Relaxed crystal structures

Ag6GeO4(SO4) (I41/amd), relaxed in HSE06:
{"group": "I4_1/amd", "origin": 2, "cell": {"a": 7.13, "c": 18.341}, "sites": [["Ag", "8e", 0, 0.25, 0.1202], ["Ag", "16f", 0.2103, 0, 0], ["Ge", "4a", 0, 0.75, 0.125], ["S", "4b", 0, 0.25, 0.375], ["O", "16h", 0, 0.0489, 0.8194], ["O", "16h", 0, 0.0803, 0.4214]]}

Ag2S (P212121), relaxed in HSE06:
{"group": "P2_12_12_1", "cell": {"a": 5.522, "b": 6.535, "c": 6.468}, "sites": [["Ag", "4a", 0.1104, 0.3538, 0.5453], ["Ag", "4a", 1.1254, -0.0573, 0.3641], ["S", "4a", 0.2986, 0.2724, 0.1979]]}

Ag2S (P212121), relaxed in HSE06:
{"group": "P2_12_12_1", "cell": {"a": 4.266, "b": 6.922, "c": 7.533}, "sites": [["Ag", "4a", 0.8685, 0.1097, 0.4499], ["Ag", "4a", 0.4801, 0.7753, 0.3552], ["S", "4a", 0.118, 0.9969, 0.1465]]}

Ag2S (Pn-3m), relaxed in HSE06:
{"group": "Pn-3m", "origin": 2, "cell": {"a": 5.445}, "sites": [["Ag", "4b", 0, 0, 0], ["S", "2a", 0.25, 0.25, 0.25]]}

Ge7S3 (P-3), relaxed in HSE06:
{"group": "P-3", "cell": {"a": 6.967, "c": 12.039}, "sites": [["Ge", "2c", 0, 0, 0.0995], ["Ge", "2d", "1/3", "2/3", 0.1085], ["Ge", "2d", "1/3", "2/3", 0.9016], ["Ge", "6g", 0.3302, 0.004, 0.1691], ["Ge", "2c", 0, 0, 0.3975], ["S", "6g", 0.3258, 0.0302, 0.355]]}

Ge5S6 (F-43m), relaxed in HSE06:
{"group": "F-43m", "cell": {"a": 10.648}, "sites": [["Ge", "4a", 0, 0, 0], ["Ge", "16e", 0.1342, 0.1342, 0.1342], ["S", "24g", 0.004, 0.25, 0.25]]}

Ge11S2 (Cmcm), relaxed in HSE06:
{"group": "Cmcm", "cell": {"a": 7.966, "b": 41.036, "c": 4.056}, "sites": [["Ge", "4c", 0, 0.0171, 0.25], ["Ge", "8g", 0.1568, 0.0979, 0.25], ["Ge", "8g", 0.2385, 0.1284, 0.75], ["Ge", "4c", 0, 0.1663, 0.75], ["Ge", "4c", 0.5, 0.161, 0.75], ["Ge", "4c", 0, 0.1994, 0.25], ["Ge", "4c", 0.5, 0.1965, 0.25], ["Ge", "8g", 0.2513, 0.2329, 0.25], ["S", "8g", 0.2383, 0.0461, 0.25]]}

Ag2GeS2 (C2/m), relaxed in HSE06:
{"group": "C2/m", "cell": {"a": 14.196, "b": 4.301, "c": 7.669, "beta": 93.14}, "sites": [["Ag", "4i", 0.3397, 0, 0.4779], ["Ag", "4i", 0.987, 0, 0.8036], ["Ge", "4i", 0.2579, 0, 0.9168], ["S", "4i", 0.3983, 0, 0.7977], ["S", "4i", 0.1498, 0, 0.6924]]}

Ag12Ge6OS12 (P1), relaxed in r2SCAN:
{"group": "P1", "cell": {"a": 7.036, "b": 13.194, "c": 7.51, "alpha": 98.13, "beta": 96.4, "gamma": 76.88}, "sites": [["Ag", "1a", 0.179, 0.563, 0.47], ["Ag", "1a", 0.1749, 0.9101, 0.5223], ["Ag", "1a", 0.1459, 0.2362, 0.5491], ["Ag", "1a", 0.748, 0.3827, 0.5745], ["Ag", "1a", 0.7519, 0.0355, 0.5216], ["Ag", "1a", 0.7812, 0.7088, 0.495], ["Ag", "1a", 0.491, 0.6692, 0.8823], ["Ag", "1a", 0.4528, 0.0011, 0.8335], ["Ag", "1a", 0.4415, 0.3384, 0.802], ["Ag", "1a", 0.435, 0.2767, 0.1632], ["Ag", "1a", 0.4738, 0.9449, 0.211], ["Ag", "1a", 0.4845, 0.6073, 0.2429], ["Ge", "1a", 0.0002, 0.5705, 0.8994], ["Ge", "1a", -0.0165, 0.8876, 0.9317], ["Ge", "1a", -0.03, 0.209, 0.9525], ["Ge", "1a", 0.9259, 0.3781, 0.1458], ["Ge", "1a", 0.943, 0.0606, 0.113], ["Ge", "1a", 0.9564, 0.7394, 0.0919], ["S", "1a", 0.2975, 0.5257, 0.8008], ["S", "1a", 0.2783, 0.8498, 0.8275], ["S", "1a", 0.2733, 0.1866, 0.8609], ["S", "1a", 0.6286, 0.4199, 0.2446], ["S", "1a", 0.6483, 0.0965, 0.2172], ["S", "1a", 0.6536, 0.7597, 0.184], ["S", "1a", 0.7635, 0.5725, 0.6774], ["S", "1a", 0.7562, 0.8921, 0.6961], ["S", "1a", 0.7597, 0.2204, 0.7048], ["S", "1a", 0.163, 0.3729, 0.368], ["S", "1a", 0.1707, 0.0539, 0.3483], ["S", "1a", 0.1668, 0.7257, 0.3396], ["O", "1a", -0.0394, 0.479, 0.0321]]}

Ag20Ge10OS20 (P-1), relaxed in HSE06:
{"group": "P-1", "cell": {"a": 7.169, "b": 21.808, "c": 7.598, "alpha": 95.28, "beta": 95.53, "gamma": 76.49}, "sites": [["Ag", "2i", 0.2061, 0.5488, 0.4463], ["Ag", "2i", 0.2014, 0.7524, 0.4749], ["Ag", "2i", 0.198, 0.9497, 0.4849], ["Ag", "2i", 0.1943, 0.1483, 0.4961], ["Ag", "2i", 0.1833, 0.3471, 0.5254], ["Ag", "2i", 0.5169, 0.6192, 0.8264], ["Ag", "2i", 0.4875, 0.8171, 0.7862], ["Ag", "2i", 0.4884, 0.0167, 0.8085], ["Ag", "2i", 0.4872, 0.2159, 0.8318], ["Ag", "2i", 0.4675, 0.418, 0.7997], ["Ge", "2i", 0.036, 0.5591, 0.8744], ["Ge", "2i", 0.0209, 0.7518, 0.8999], ["Ge", "2i", 0.0179, 0.9478, 0.9134], ["Ge", "2i", 0.0158, 0.1446, 0.9254], ["Ge", "2i", 0.0071, 0.3407, 0.9396], ["S", "2i", 0.3277, 0.5318, 0.7755], ["S", "2i", 0.3102, 0.7289, 0.7934], ["S", "2i", 0.307, 0.9283, 0.8052], ["S", "2i", 0.3034, 0.1272, 0.8159], ["S", "2i", 0.3035, 0.3275, 0.8467], ["S", "2i", 0.8064, 0.5647, 0.6545], ["S", "2i", 0.8009, 0.7589, 0.6674], ["S", "2i", 0.7967, 0.9582, 0.6824], ["S", "2i", 0.7913, 0.1568, 0.6969], ["S", "2i", 0.7942, 0.3547, 0.7023], ["O", "1c", 0, 0.5, 0]]}

Ag20Ge10OS20 (P-1), relaxed in HSE06:
{"group": "P-1", "cell": {"a": 12.589, "b": 13.347, "c": 7.604, "alpha": 92.08, "beta": 95.93, "gamma": 65.31}, "sites": [["Ag", "2i", 0.6681, 0.466, 0.444], ["Ag", "2i", 0.8682, 0.671, 0.4784], ["Ag", "2i", 0.067, 0.871, 0.4828], ["Ag", "2i", 0.2596, 0.0701, 0.4892], ["Ag", "2i", 0.4578, 0.2677, 0.5148], ["Ag", "2i", 0.915, 0.4229, 0.805], ["Ag", "2i", 0.1129, 0.6219, 0.8095], ["Ag", "2i", 0.3099, 0.8173, 0.8148], ["Ag", "2i", 0.5055, 0.0186, 0.8079], ["Ag", "2i", 0.6953, 0.2322, 0.8006], ["Ge", "2i", 0.5767, 0.5502, 0.8755], ["Ge", "2i", 0.7625, 0.7457, 0.9054], ["Ge", "2i", 0.9572, 0.9421, 0.9148], ["Ge", "2i", 0.1569, 0.1359, 0.921], ["Ge", "2i", 0.3502, 0.333, 0.9357], ["S", "2i", 0.7208, 0.4049, 0.772], ["S", "2i", 0.9153, 0.6071, 0.7992], ["S", "2i", 0.111, 0.8065, 0.8029], ["S", "2i", 0.3103, 0.0031, 0.8085], ["S", "2i", 0.511, 0.2021, 0.8349], ["S", "2i", 0.4439, 0.6481, 0.6604], ["S", "2i", 0.6405, 0.8414, 0.6752], ["S", "2i", 0.8346, 0.0436, 0.6894], ["S", "2i", 0.0398, 0.2351, 0.69], ["S", "2i", 0.2386, 0.4331, 0.7009], ["O", "1e", 0.5, 0.5, 0]]}
